Relaxed structures from a DFT study of Mg at the coincidence interface of Cu(111) with O-terminated α-quartz SiO2(0001)

They can include metastable forms and reference structures, such as a clean host or a free molecule. Learned potentials proposed many of the starting structures, and made any amorphous part.

A periodic cell (Cu87O36Si15), relaxed in r2SCAN with the first 21 atoms held:
138
Lattice="7.585 4.3792 0 -7.585 4.3792 0 0.9284 1.6236 25.1475" pbc="T T T"
Si -5.202 5.273 21.644
Si -0.145 5.273 21.644
Si 4.911 5.273 21.644
O -0.626 3.957 22.442
O 4.431 3.957 22.442
O 1.903 8.336 22.442
O -5.014 6.44 22.781
O 0.042 6.44 22.781
O 5.099 6.44 22.781
Cu -2.304 3.803 23.806
Cu 2.752 3.803 23.806
Cu 0.224 8.182 23.806
Cu 0.218 3.717 24.172
Cu -6.228 5.935 24.248
Cu -3.625 5.899 24.156
Cu -1.172 5.935 24.248
Cu 1.432 5.899 24.156
Cu 3.885 5.936 24.248
Cu 6.489 5.899 24.156
Cu -2.31 8.096 24.172
Cu 2.747 8.097 24.172
Cu -2.024 1.41 1.016
Cu 0.535 1.429 1.018
Cu -3.298 3.572 0.999
Cu 1.758 3.572 0.998
Cu -4.55 5.789 1.016
Cu -1.993 5.809 1.019
Cu 0.507 5.787 1.016
Cu 3.061 5.808 1.021
Cu -0.77 7.951 0.995
Cu -5.806 3.584 1.075
Cu -0.751 3.583 1.078
Cu 4.307 3.584 1.079
Cu -2.006 2.87 3.105
Cu 0.539 2.87 3.114
Cu 3.052 2.873 3.102
Cu -5.784 5.067 3.092
Cu -3.255 5.061 3.086
Cu -0.729 5.064 3.093
Cu 1.799 5.058 3.089
Cu 4.325 5.067 3.099
Cu 6.854 5.06 3.082
Cu -1.987 7.252 3.114
Cu 0.525 7.251 3.092
Cu 3.069 7.252 3.115
Cu -0.717 2.143 5.17
Cu 1.82 2.148 5.174
Cu -4.499 4.346 5.166
Cu -1.973 4.338 5.164
Cu 0.551 4.332 5.169
Cu 3.079 4.339 5.172
Cu 5.608 4.344 5.168
Cu -3.238 6.533 5.165
Cu -0.703 6.526 5.162
Cu 1.814 6.525 5.16
Cu 4.344 6.528 5.182
Cu 0.556 8.718 5.151
Cu 0.578 1.418 7.223
Cu -3.214 3.62 7.249
Cu -0.699 3.601 7.243
Cu 4.36 3.629 7.247
Cu -4.471 5.819 7.242
Cu -1.943 5.807 7.213
Cu 0.573 5.786 7.233
Cu 3.096 5.803 7.24
Cu -0.687 7.996 7.218
Cu 1.845 7.992 7.216
Cu 1.837 3.613 7.255
Cu 5.612 5.808 7.262
Cu 0.589 2.86 9.298
Cu -5.7 5.072 9.268
Cu -3.164 5.107 9.298
Cu -0.69 5.055 9.299
Cu 1.873 5.09 9.334
Cu 6.906 5.097 9.276
Cu 0.61 7.247 9.257
Cu -1.943 7.275 9.264
Cu 3.13 7.265 9.304
Cu -1.936 2.891 9.376
Cu 3.124 2.914 9.366
Cu 4.344 5.086 9.363
Cu 0.583 8.716 11.231
Cu 1.883 2.055 11.338
Cu -4.361 4.371 11.269
Cu 0.602 4.352 11.252
Cu 5.67 4.371 11.271
Cu -0.638 6.542 11.253
Cu -0.644 2.144 11.447
Cu -1.872 4.357 11.441
Cu 4.402 6.52 11.395
Cu -3.159 6.59 11.387
Cu 1.871 6.578 11.412
Cu 3.102 4.341 11.541
O -2.823 4.07 13.141
Cu 1.905 8.712 13.221
O 2.201 6.761 13.328
O -0.442 2.342 13.431
Cu 1.164 3.211 13.367
O -2.968 6.673 13.36
Cu -1.389 7.571 13.408
O 2.669 4.225 13.549
O 0.061 8.514 13.975
Si -2.982 5.275 14.194
Si 2.205 5.557 14.376
Si 7.191 5.57 14.567
O -4.475 5.124 14.915
O 0.721 5.208 14.997
O 5.713 5.374 15.157
O -1.87 5.451 15.38
O 3.174 5.85 15.64
O 0.727 1.607 15.677
Si -0.433 5.318 16.129
Si -5.449 5.381 16.215
Si 4.592 5.478 16.303
O 1.878 8.344 16.932
O -0.522 3.968 17.011
O 4.502 4.046 17.037
O -0.094 6.573 17.101
O -4.815 6.453 17.214
O 5.021 6.63 17.33
Si 3.566 3.202 18.046
Si 0.906 7.534 17.951
Si -1.519 3.235 18.059
O 2.527 4.197 18.769
O -2.441 4.333 18.786
O 0.004 8.607 18.753
O 1.848 6.71 18.971
O -0.595 2.411 19.086
O -3.088 6.869 19.141
Si 2.378 5.429 19.812
Si 7.449 5.432 19.83
Si -2.644 5.505 19.871
O -6.29 5.713 20.525
O 3.804 5.729 20.526
O -1.226 5.793 20.57
O -3.764 5.039 20.93
O 1.282 5.023 20.921
O 6.339 5.02 20.923

A periodic cell (Cu87MgO36Si15), relaxed in r2SCAN with the first 21 atoms held:
139
Lattice="7.585 4.3792 0 -7.585 4.3792 0 0.9284 1.6236 25.1475" pbc="T T T"
Si -5.202 5.273 21.644
Si -0.145 5.273 21.644
Si 4.911 5.273 21.644
O -0.626 3.957 22.442
O 4.431 3.957 22.442
O 1.903 8.336 22.442
O -5.014 6.44 22.781
O 0.042 6.44 22.781
O 5.099 6.44 22.781
Cu -2.304 3.803 23.806
Cu 2.752 3.803 23.806
Cu 0.224 8.182 23.806
Cu 0.218 3.717 24.172
Cu -6.228 5.935 24.248
Cu -3.625 5.899 24.156
Cu -1.172 5.935 24.248
Cu 1.432 5.899 24.156
Cu 3.885 5.936 24.248
Cu 6.489 5.899 24.156
Cu -2.31 8.096 24.172
Cu 2.747 8.097 24.172
Cu -2.035 1.387 1
Cu 0.523 1.407 1.011
Cu -3.309 3.546 0.978
Cu 1.748 3.546 0.98
Cu -4.56 5.765 1.002
Cu -2.006 5.787 1.012
Cu 0.495 5.765 1.001
Cu 3.05 5.787 1.01
Cu -0.781 7.925 0.977
Cu -5.817 3.561 1.062
Cu -0.76 3.56 1.064
Cu 4.296 3.56 1.064
Cu -2.027 2.83 3.069
Cu 0.521 2.829 3.09
Cu 3.031 2.828 3.072
Cu -5.806 5.026 3.068
Cu -3.277 5.015 3.058
Cu -0.749 5.024 3.068
Cu 1.778 5.015 3.057
Cu 4.304 5.026 3.067
Cu 6.832 5.016 3.053
Cu -2.008 7.21 3.089
Cu 0.501 7.209 3.065
Cu 3.047 7.212 3.087
Cu -0.748 2.086 5.117
Cu 1.795 2.086 5.144
Cu -4.531 4.286 5.13
Cu -2 4.277 5.123
Cu 0.528 4.275 5.13
Cu 3.049 4.275 5.122
Cu 5.575 4.284 5.126
Cu -3.268 6.463 5.121
Cu -0.735 6.464 5.132
Cu 1.78 6.466 5.114
Cu 4.314 6.47 5.131
Cu 0.519 8.66 5.112
Cu 0.528 1.349 7.165
Cu -3.247 3.548 7.19
Cu -0.723 3.529 7.182
Cu 1.808 3.529 7.216
Cu 4.32 3.523 7.173
Cu -4.504 5.734 7.209
Cu -1.983 5.718 7.176
Cu 0.541 5.708 7.191
Cu 3.052 5.718 7.16
Cu 5.577 5.737 7.189
Cu -0.736 7.919 7.176
Cu 1.792 7.919 7.152
Cu 0.541 2.769 9.249
Cu 4.297 4.944 9.191
Cu -5.784 4.986 9.185
Cu -0.735 4.962 9.236
Cu 6.846 5.014 9.219
Cu -1.998 7.16 9.214
Cu 0.549 7.159 9.194
Cu 3.056 7.176 9.167
Cu -1.96 2.824 9.271
Cu 3.085 2.802 9.338
Cu -3.216 5.007 9.288
Cu 1.832 4.983 9.286
Cu 4.314 6.363 11.089
Cu -4.515 4.231 11.179
Cu 0.518 4.249 11.197
Cu 5.573 4.256 11.172
Cu -0.695 6.41 11.187
Cu 0.508 8.59 11.189
Cu 1.81 1.955 11.265
Cu 1.81 6.464 11.325
Cu -0.744 2.025 11.399
Cu -3.23 6.454 11.417
Cu -2 4.224 11.46
Cu 3.015 4.237 11.51
Cu 4.153 7.267 13.232
Cu 1.098 3.157 13.308
Cu -1.245 7.588 13.253
O -0.412 2.149 13.404
O -2.919 6.76 13.398
Mg 1.891 8.613 13.519
O 2.562 4.188 13.607
O -2.249 4.229 13.664
O 2.362 6.761 13.656
O 0.107 8.452 14.238
Si -2.852 5.515 14.414
Si 2.163 5.434 14.553
Si 7.177 5.541 14.675
O -4.456 5.221 14.941
O 0.618 5.294 15.053
O 5.669 5.452 15.221
O -1.924 5.869 15.701
O 0.729 1.662 15.751
O 3.115 5.582 15.858
Si -5.419 5.494 16.286
Si -0.451 5.456 16.263
Si 4.614 5.451 16.438
O -0.593 4.034 17.017
O 1.976 8.44 16.991
O 4.706 4.063 17.244
O -4.766 6.598 17.219
O 0.055 6.607 17.264
O 4.971 6.693 17.382
Si 0.998 7.656 18.04
Si -1.567 3.313 18.094
Si 3.601 3.293 18.139
O 2.534 4.353 18.715
O 0.041 8.757 18.723
O -2.497 4.439 18.762
O -0.635 2.519 19.142
O 1.92 6.892 19.115
O -3.206 6.926 19.317
Si 2.386 5.519 19.838
Si -2.672 5.536 19.927
Si 7.447 5.527 19.851
O -6.278 5.773 20.533
O 3.82 5.755 20.537
O -1.231 5.802 20.574
O 1.275 5.041 20.898
O 6.344 5.04 20.914
O -3.757 4.985 20.972

A periodic cell (Cu86MgO36Si15), relaxed in r2SCAN with the first 21 atoms held:
138
Lattice="7.585 4.3792 0 -7.585 4.3792 0 0.9284 1.6236 25.1475" pbc="T T T"
Si -5.202 5.273 21.644
Si -0.145 5.273 21.644
Si 4.911 5.273 21.644
O -0.626 3.957 22.442
O 4.431 3.957 22.442
O 1.903 8.336 22.442
O -5.014 6.44 22.781
O 0.042 6.44 22.781
O 5.099 6.44 22.781
Cu -2.304 3.803 23.806
Cu 2.752 3.803 23.806
Cu 0.224 8.182 23.806
Cu 0.218 3.717 24.172
Cu -6.228 5.935 24.248
Cu -3.625 5.899 24.156
Cu -1.172 5.935 24.248
Cu 1.432 5.899 24.156
Cu 3.885 5.936 24.248
Cu 6.489 5.899 24.156
Cu -2.31 8.096 24.172
Cu 2.747 8.097 24.172
Cu -2.074 1.427 0.997
Cu 0.487 1.443 1.017
Cu -3.341 3.587 0.987
Cu 1.716 3.587 0.988
Cu -4.602 5.806 0.999
Cu -2.041 5.82 1.017
Cu 0.455 5.806 1
Cu 3.014 5.819 1.018
Cu -0.812 7.965 0.987
Cu -5.85 3.597 1.07
Cu -0.792 3.597 1.07
Cu 4.264 3.595 1.071
Cu -2.096 2.902 3.076
Cu 0.451 2.904 3.104
Cu 2.96 2.902 3.079
Cu -5.877 5.097 3.078
Cu -3.35 5.088 3.062
Cu -0.818 5.094 3.08
Cu 1.705 5.088 3.067
Cu 4.236 5.093 3.078
Cu 6.761 5.091 3.062
Cu -2.075 7.279 3.1
Cu 0.432 7.283 3.08
Cu 2.978 7.281 3.096
Cu -0.853 2.195 5.131
Cu -4.64 4.388 5.137
Cu -2.109 4.382 5.134
Cu 2.943 4.381 5.136
Cu 5.476 4.383 5.143
Cu -3.377 6.567 5.127
Cu 1.676 6.573 5.131
Cu 4.211 6.57 5.141
Cu 0.412 8.769 5.133
Cu 1.685 2.196 5.157
Cu 0.422 4.389 5.16
Cu -0.837 6.568 5.152
Cu 0.382 1.495 7.186
Cu -3.398 3.676 7.194
Cu -0.872 3.676 7.199
Cu 1.669 3.682 7.238
Cu 4.183 3.659 7.184
Cu -4.663 5.869 7.216
Cu -2.13 5.86 7.182
Cu 0.404 5.871 7.245
Cu 2.911 5.862 7.177
Cu 5.447 5.863 7.202
Cu -0.864 8.046 7.21
Cu 1.646 8.06 7.18
Cu 0.351 2.963 9.249
Cu 4.127 5.133 9.196
Cu -5.999 5.168 9.224
Cu -2.166 7.316 9.233
Cu 2.869 7.346 9.197
Cu -2.14 2.949 9.27
Cu 2.922 2.964 9.331
Cu -0.901 5.138 9.251
Cu -3.418 5.167 9.254
Cu 1.653 5.175 9.343
Cu 6.691 5.166 9.26
Cu 0.395 7.358 9.328
Cu 5.332 4.441 11.14
Cu 4.085 6.58 11.134
Cu 1.563 2.229 11.232
Cu -4.773 4.46 11.16
Cu -0.911 6.598 11.233
Cu -2.227 4.429 11.265
Cu 0.312 4.403 11.259
Cu 2.846 4.412 11.424
Cu 0.305 8.836 11.35
Cu -3.446 6.597 11.479
Cu 1.592 6.651 11.536
Mg -1.241 2.428 12.679
Cu 3.497 7.754 13.211
O 7.169 4.857 13.264
Cu -1.638 7.849 13.293
Cu 1.281 3.396 13.377
O -2.335 4.006 13.393
O 2.878 4.315 13.423
O -2.901 6.551 13.52
O 1.994 6.805 13.673
O -0.157 2.715 14.319
Si -2.407 5.297 14.408
Si 2.608 5.523 14.467
Si 7.636 5.54 14.691
O -0.959 5.629 15.049
O -6.007 5.275 15.101
O 4.073 5.843 15.135
O -3.466 4.943 15.596
O 1.567 5.05 15.631
O 6.562 5.038 15.787
Si -4.905 5.199 16.293
Si 0.095 5.339 16.252
Si 5.074 5.398 16.34
O 4.52 4.07 17.043
O -0.409 4.065 17.096
O -4.889 6.564 17.156
O 0.176 6.659 17.177
O 2.252 8.333 17.21
O 5.195 6.649 17.33
Si 3.526 3.268 18.034
Si -1.448 3.332 18.097
Si 1.071 7.652 18.088
O 2.51 4.315 18.72
O -2.454 4.412 18.733
O 0.079 8.774 18.696
O -0.581 2.549 19.202
O 1.826 6.831 19.242
O -3.166 6.907 19.153
Si -2.659 5.547 19.866
Si 2.371 5.453 19.874
Si 7.459 5.52 19.852
O 3.813 5.725 20.537
O -6.283 5.764 20.551
O -1.225 5.803 20.557
O -3.766 5.04 20.919
O 6.335 5.026 20.896
O 1.287 4.957 20.953

A periodic cell (Cu86MgO36Si15), relaxed in r2SCAN with the first 21 atoms held:
138
Lattice="7.585 4.3792 0 -7.585 4.3792 0 0.9284 1.6236 25.1475" pbc="T T T"
Si -5.202 5.273 21.644
Si -0.145 5.273 21.644
Si 4.911 5.273 21.644
O -0.626 3.957 22.442
O 4.431 3.957 22.442
O 1.903 8.336 22.442
O -5.014 6.44 22.781
O 0.042 6.44 22.781
O 5.099 6.44 22.781
Cu -2.304 3.803 23.806
Cu 2.752 3.803 23.806
Cu 0.224 8.182 23.806
Cu 0.218 3.717 24.172
Cu -6.228 5.935 24.248
Cu -3.625 5.899 24.156
Cu -1.172 5.935 24.248
Cu 1.432 5.899 24.156
Cu 3.885 5.936 24.248
Cu 6.489 5.899 24.156
Cu -2.31 8.096 24.172
Cu 2.747 8.097 24.172
Cu -2.05 1.405 1.007
Cu 0.507 1.423 1.018
Cu -3.322 3.566 0.986
Cu 1.736 3.563 0.986
Cu -4.577 5.784 1.005
Cu -2.02 5.801 1.021
Cu 0.479 5.783 1.008
Cu 3.036 5.801 1.021
Cu -0.791 7.945 0.987
Cu -5.83 3.576 1.071
Cu -0.774 3.578 1.073
Cu 4.284 3.578 1.073
Cu -2.06 2.867 3.083
Cu 0.492 2.864 3.103
Cu 3.005 2.863 3.084
Cu 1.749 5.043 3.069
Cu -5.834 5.058 3.078
Cu -3.307 5.052 3.07
Cu -0.777 5.057 3.091
Cu 4.28 5.058 3.091
Cu 6.804 5.052 3.07
Cu -2.03 7.246 3.103
Cu 0.475 7.24 3.083
Cu 3.02 7.242 3.102
Cu -0.8 2.144 5.128
Cu -4.573 4.331 5.145
Cu -3.301 6.523 5.131
Cu 1.742 6.499 5.128
Cu 0.48 8.707 5.133
Cu 1.751 2.136 5.15
Cu -2.053 4.331 5.15
Cu 0.483 4.324 5.163
Cu 3.01 4.322 5.151
Cu 5.545 4.334 5.163
Cu -0.773 6.518 5.168
Cu 4.272 6.52 5.168
Cu 0.448 1.426 7.162
Cu -3.323 3.614 7.246
Cu -0.801 3.603 7.207
Cu 1.751 3.583 7.246
Cu 4.279 3.603 7.211
Cu -4.544 5.808 7.196
Cu -2.041 5.794 7.209
Cu 0.485 5.776 7.239
Cu 3.003 5.775 7.205
Cu 5.527 5.801 7.24
Cu 1.742 7.945 7.164
Cu -0.763 7.991 7.245
Cu -2.04 2.886 9.333
Cu 0.437 2.897 9.265
Cu 3.042 2.908 9.347
Mg -5.876 5.044 9.264
Cu -0.813 5.048 9.274
Cu 4.241 5.049 9.275
Cu -3.264 5.08 9.344
Cu 1.758 5.068 9.328
Cu 6.76 5.084 9.328
Cu -2.064 7.246 9.258
Cu 0.474 7.21 9.332
Cu 3.006 7.208 9.265
Cu 5.484 4.333 11.244
Cu 0.44 4.354 11.243
Cu -0.82 6.483 11.246
Cu 4.263 6.484 11.247
Cu 1.729 2.134 11.288
Cu -4.588 4.337 11.287
Cu -0.782 2.137 11.459
Cu -2.065 4.307 11.46
Cu 2.976 4.328 11.457
Cu -3.337 6.522 11.472
Cu 1.733 6.544 11.457
Cu 0.424 8.676 11.486
Cu 1.021 3.25 13.35
Cu -1.482 7.613 13.335
O 2.598 4.14 13.446
Cu 3.613 7.595 13.352
O -0.519 2.291 13.498
O -2.421 4.149 13.455
O -3.043 6.688 13.5
O 2.041 6.686 13.491
O 0.09 8.506 13.478
Si -2.661 5.417 14.427
Si 2.394 5.412 14.421
Si 7.451 5.408 14.435
O 1.24 1.41 15.218
O -1.295 5.794 15.223
O 3.771 5.768 15.211
O -3.825 5.048 15.493
O 1.229 5.062 15.492
O 6.295 5.054 15.513
Si -5.211 5.319 16.274
Si -0.158 5.324 16.276
Si 4.901 5.318 16.28
O -0.609 3.936 16.959
O 4.453 3.935 16.972
O 1.92 8.314 16.961
O -5.021 6.496 17.355
O 0.031 6.497 17.361
O 5.078 6.505 17.354
Si -1.56 3.227 18.064
Si 3.499 3.224 18.071
Si 0.972 7.605 18.068
O -2.508 4.346 18.731
O 2.543 4.341 18.732
O 0.02 8.722 18.733
O -0.616 2.504 19.152
O -3.146 6.885 19.164
O 1.917 6.885 19.157
Si -2.665 5.504 19.855
Si 2.391 5.504 19.853
Si 7.448 5.505 19.853
O -6.289 5.76 20.543
O -1.232 5.758 20.544
O 3.825 5.756 20.542
O -3.77 5.024 20.923
O 1.286 5.028 20.922
O 6.343 5.029 20.922

A slab (Cu86MgO36Si15), relaxed in r2SCAN with the first 21 atoms held:
138
Lattice="7.585 4.3792 0 -7.585 4.3792 0 0 0 38.24" pbc="T T F"
Si -5.202 5.273 15.037
Si -0.145 5.273 15.037
Si 4.911 5.273 15.037
O -5.682 3.957 15.834
O -0.626 3.957 15.834
O 4.431 3.957 15.834
O -2.486 2.061 16.173
O 2.571 2.061 16.173
O 0.042 6.44 16.173
Cu -2.304 3.803 17.198
Cu 2.752 3.803 17.198
Cu 0.224 8.182 17.198
Cu -1.096 1.52 17.548
Cu -3.625 5.899 17.548
Cu 1.432 5.899 17.548
Cu 1.357 1.556 17.64
Cu -4.838 3.718 17.564
Cu 0.218 3.717 17.564
Cu 5.275 3.717 17.564
Cu -1.172 5.935 17.64
Cu 3.885 5.936 17.64
O -1.967 5.233 6.506
O 1.794 5.973 6.534
O -0.5 0.94 6.583
O -2.144 6.692 6.624
Mg -0.591 7.812 6.699
O 1.316 7.192 7.438
Si -0.476 1.734 7.945
O -1.397 3.172 7.986
Si -2.257 4.625 8.003
Si 2.151 5.918 8.135
O 1.113 1.649 8.544
O -3.862 4.785 8.502
O 3.666 5.923 8.598
O -1.331 0.802 9.012
O 1.233 5.032 9.081
O -1.436 5.557 9.057
Si -5.209 5.325 9.347
Si 4.827 5.455 9.688
Si -0.146 5.229 9.946
O -5.754 3.968 10.132
O 4.383 4.077 10.359
O 2.788 2.027 10.5
O -0.38 3.838 10.711
O -2.605 2.276 10.753
O 0.054 6.514 10.879
Si 3.487 3.197 11.368
Si 1.062 7.662 11.402
Si -1.589 3.213 11.59
O 2.475 4.247 12.099
O -2.508 4.405 12.142
O -7.437 4.373 12.159
O 2.09 6.895 12.402
O -3.164 6.917 12.515
O -0.832 2.403 12.742
Si 2.409 5.484 13.161
Si -2.676 5.564 13.249
Si -0.152 1.069 13.326
O 3.845 5.693 13.889
O 1.269 1.424 13.993
O -1.264 5.796 13.983
O 1.264 5.112 14.243
O -3.784 5.052 14.303
O 6.368 4.898 14.405
Cu 0.137 0.809 19.529
Cu -1.118 3.027 19.549
Cu -2.39 5.189 19.531
Cu 2.666 5.187 19.53
Cu 1.409 7.406 19.55
Cu -3.619 3.044 19.563
Cu 1.436 3.045 19.562
Cu 3.939 3.025 19.55
Cu -4.9 5.2 19.615
Cu 0.158 5.199 19.615
Cu 5.214 5.198 19.613
Cu -1.091 7.425 19.562
Cu -2.374 2.297 21.626
Cu 0.151 2.291 21.619
Cu 2.68 2.298 21.627
Cu -6.181 4.484 21.627
Cu -3.632 4.485 21.646
Cu -1.121 4.483 21.629
Cu 3.934 4.481 21.63
Cu 6.479 4.486 21.65
Cu -2.375 6.671 21.62
Cu 0.152 6.678 21.627
Cu 2.68 6.669 21.615
Cu 1.424 4.483 21.651
Cu -1.111 1.569 23.703
Cu 1.417 1.566 23.692
Cu 2.685 3.75 23.708
Cu -4.905 3.754 23.681
Cu -2.369 3.753 23.699
Cu 0.152 3.754 23.694
Cu 5.209 3.754 23.695
Cu -3.638 5.948 23.695
Cu -1.106 5.946 23.696
Cu 1.418 5.948 23.696
Cu 3.948 5.942 23.688
Cu 0.156 8.133 23.702
Cu -3.637 3.024 25.74
Cu 0.154 0.838 25.766
Cu -1.109 3.028 25.773
Cu 1.417 3.022 25.765
Cu 3.95 3.024 25.77
Cu -4.903 5.216 25.753
Cu -2.369 5.216 25.755
Cu 0.157 5.215 25.768
Cu 2.685 5.214 25.756
Cu 5.21 5.215 25.769
Cu -1.107 7.407 25.765
Cu 1.419 7.407 25.758
Cu -2.375 2.303 27.828
Cu 0.163 2.298 27.831
Cu 2.689 2.299 27.831
Cu -6.162 4.49 27.82
Cu -3.63 4.484 27.799
Cu -1.105 4.49 27.831
Cu 1.429 4.486 27.822
Cu 3.95 4.486 27.831
Cu 6.482 4.486 27.83
Cu -2.364 6.673 27.821
Cu 0.16 6.675 27.831
Cu 2.692 6.677 27.801
Cu -4.926 3.775 29.825
Cu -1.089 1.56 29.866
Cu 1.429 1.578 29.888
Cu -2.342 3.746 29.882
Cu 0.164 3.75 29.867
Cu 2.687 3.773 29.899
Cu 5.225 3.756 29.866
Cu -1.119 5.939 29.898
Cu 1.396 5.926 29.868
Cu 3.975 5.926 29.876
Cu -3.628 5.984 29.865
Cu 0.153 8.127 29.886
Cu -3.679 4.466 31.716
Cu 2.703 6.736 31.715

A slab (Cu87O36Si15), relaxed in r2SCAN with the first 21 atoms held:
138
Lattice="7.585 4.3792 0 -7.585 4.3792 0 0 0 38.24" pbc="T T F"
Si -5.202 5.273 15.037
Si -0.145 5.273 15.037
Si 4.911 5.273 15.037
O -5.682 3.957 15.834
O -0.626 3.957 15.834
O 4.431 3.957 15.834
O -2.486 2.061 16.173
O 2.571 2.061 16.173
O 0.042 6.44 16.173
Cu -2.304 3.803 17.198
Cu 2.752 3.803 17.198
Cu 0.224 8.182 17.198
Cu -1.096 1.52 17.548
Cu -3.625 5.899 17.548
Cu 1.432 5.899 17.548
Cu 1.357 1.556 17.64
Cu -4.838 3.718 17.564
Cu 0.218 3.717 17.564
Cu 5.275 3.717 17.564
Cu -1.172 5.935 17.64
Cu 3.885 5.936 17.64
O -3.005 6.027 6.207
O -0.318 1.642 6.391
O -2.47 4.861 6.415
O 2.127 5.835 6.427
O 1.955 7.212 7.197
Si -0.443 1.815 7.941
Si 2.297 5.864 8.044
Si -2.395 4.53 8.117
O -1.514 3.168 8.174
O 1.102 1.687 8.62
O -3.923 4.772 8.644
O 3.719 5.716 8.723
O -1.472 5.655 8.828
O 6.313 5.11 8.861
O 1.178 5.172 8.954
Si -5.263 5.358 9.439
Si 4.965 5.342 9.694
Si -0.199 5.361 9.785
O -5.773 4.024 10.237
O 2.788 2.088 10.539
O 4.607 3.99 10.484
O -0.444 3.999 10.62
O -2.444 2.179 10.756
O -0.049 6.603 10.787
Si 3.552 3.206 11.409
Si 0.98 7.672 11.41
Si -1.532 3.245 11.543
O 2.537 4.287 12.087
O -2.537 4.347 12.159
O -7.513 4.376 12.186
O 1.976 6.877 12.428
O -3.208 6.872 12.606
O -0.69 2.508 12.702
Si 2.397 5.492 13.168
Si -0.14 1.126 13.306
Si -2.686 5.506 13.268
O 3.823 5.722 13.921
O 1.295 1.42 13.98
O -1.262 5.768 13.98
O 1.274 5.079 14.271
O -3.762 5.001 14.365
O 6.371 4.984 14.396
Cu 0.137 0.809 19.53
Cu -1.118 3.028 19.549
Cu -2.39 5.189 19.531
Cu 2.666 5.188 19.531
Cu 1.41 7.406 19.549
Cu -3.618 3.045 19.562
Cu 1.436 3.045 19.562
Cu 3.94 3.025 19.551
Cu -4.899 5.201 19.614
Cu 0.159 5.199 19.615
Cu 5.213 5.199 19.614
Cu -1.091 7.425 19.563
Cu -2.375 2.298 21.628
Cu 0.152 2.292 21.62
Cu 2.682 2.3 21.628
Cu -6.179 4.484 21.626
Cu -3.632 4.485 21.645
Cu -1.121 4.484 21.63
Cu 3.934 4.482 21.632
Cu -2.373 6.672 21.619
Cu 0.153 6.678 21.627
Cu 2.682 6.671 21.614
Cu 1.425 4.483 21.651
Cu 6.479 4.487 21.65
Cu -1.111 1.571 23.703
Cu 1.419 1.567 23.691
Cu -4.903 3.756 23.684
Cu -2.37 3.756 23.7
Cu 0.153 3.756 23.693
Cu 2.686 3.752 23.711
Cu 5.21 3.755 23.693
Cu -3.635 5.949 23.693
Cu -1.106 5.947 23.698
Cu 1.421 5.949 23.694
Cu 3.948 5.945 23.691
Cu 0.158 8.135 23.701
Cu -3.635 3.027 25.749
Cu -4.899 5.22 25.75
Cu 0.154 0.841 25.762
Cu -1.108 3.032 25.769
Cu 1.418 3.024 25.764
Cu 3.952 3.025 25.77
Cu -2.368 5.22 25.762
Cu 0.161 5.218 25.766
Cu 2.685 5.215 25.763
Cu 5.209 5.217 25.766
Cu -1.106 7.411 25.765
Cu 1.421 7.406 25.755
Cu -2.366 2.3 27.834
Cu 0.158 2.302 27.828
Cu 2.689 2.303 27.833
Cu -6.16 4.493 27.806
Cu -3.628 4.491 27.805
Cu -1.1 4.495 27.827
Cu 1.428 4.486 27.828
Cu 3.953 4.486 27.828
Cu 6.48 4.494 27.827
Cu -2.361 6.68 27.827
Cu 0.161 6.68 27.834
Cu 2.691 6.678 27.807
Cu -4.895 3.762 29.805
Cu -1.082 1.56 29.904
Cu 1.416 1.613 29.88
Cu -2.329 3.747 29.881
Cu 0.16 3.761 29.872
Cu 2.69 3.785 29.905
Cu 5.218 3.76 29.872
Cu -1.124 5.938 29.903
Cu 1.396 5.926 29.88
Cu 3.984 5.923 29.881
Cu -3.624 5.991 29.877
Cu 0.124 8.127 29.883
Cu -6.11 4.474 31.745
Cu -3.67 4.474 31.745
Cu 2.696 6.737 31.744
